Relaxed surfaces of VW2Ga2B4 (Immm)

Miller indices refer to the conventional cell with roughly a = 3.1 Å, b = 19.2 Å, c = 3.1 Å. A slab's termination, or an adsorbate's site, needn't be the most stable one. Unless it was free, the lattice is the bulk crystal's, which may come from another functional.

A (010) slab (16 B, 8 Ga, 4 V and 8 W atoms), relaxed in r2SCAN with the first 20 atoms held:
36
Lattice="4.4125 0 0 -0.0822 4.4116 0 0 0 33.8743" pbc="T T F"
B 2.206 0 11.975
B -0.041 2.206 11.975
V 0 0 12.837
V 2.165 2.206 12.837
B 2.206 0 13.7
B -0.041 2.206 13.7
B 3.289 1.103 14.58
B 1.042 3.309 14.58
W 1.083 1.103 15.371
W 3.248 3.309 15.371
Ga 3.289 1.103 16.937
Ga 1.042 3.309 16.937
Ga 1.083 1.103 18.305
Ga 3.248 3.309 18.305
W 3.289 1.103 19.871
W 1.042 3.309 19.871
B 1.083 1.103 20.663
B 3.248 3.309 20.663
B 0 0 21.542
B 2.165 2.206 21.542
Ga 1.09 1.089 7.028
Ga 3.293 1.104 8.531
Ga 1.041 3.301 8.531
W 1.083 1.102 10.354
W 3.247 3.309 10.351
B 3.289 1.103 11.035
B 1.041 3.308 11.035
V 2.194 0.012 22.402
V -0.029 2.194 22.402
B 0.012 0.013 23.272
B 2.153 2.194 23.272
B 3.248 3.309 24.135
B 1.082 1.103 24.277
W 3.289 1.103 24.892
W 1.041 3.309 24.892
Ga 3.248 3.309 26.423

A (010) slab (16 B, 8 Ga, 4 V and 8 W atoms), relaxed in r2SCAN:
36
Lattice="4.4125 0 0 -0.0822 4.4116 0 0 0 32.5065" pbc="T T F"
Ga 1.083 1.103 7.258
Ga 3.248 3.309 7.258
W 3.289 1.103 8.971
W 1.042 3.309 8.971
B 1.083 1.103 9.676
B 3.248 3.309 9.676
B 0 0 10.6
B 2.165 2.206 10.6
V 2.206 0 11.458
V -0.041 2.206 11.458
B 0 0 12.323
B 2.165 2.206 12.323
B 1.083 1.103 13.2
B 3.248 3.309 13.2
W 3.289 1.103 14
W 1.042 3.309 14
Ga 1.083 1.103 15.565
Ga 3.248 3.309 15.565
Ga 3.289 1.103 16.942
Ga 1.042 3.309 16.942
W 1.083 1.103 18.506
W 3.248 3.309 18.506
B 3.289 1.103 19.306
B 1.042 3.309 19.306
B 2.206 0 20.183
B -0.041 2.206 20.183
V 0 0 21.048
V 2.165 2.206 21.048
B 2.206 0 21.907
B -0.041 2.206 21.907
B 3.289 1.103 22.83
B 1.042 3.309 22.83
W 1.083 1.103 23.535
W 3.248 3.309 23.535
Ga 3.289 1.103 25.249
Ga 1.042 3.309 25.249
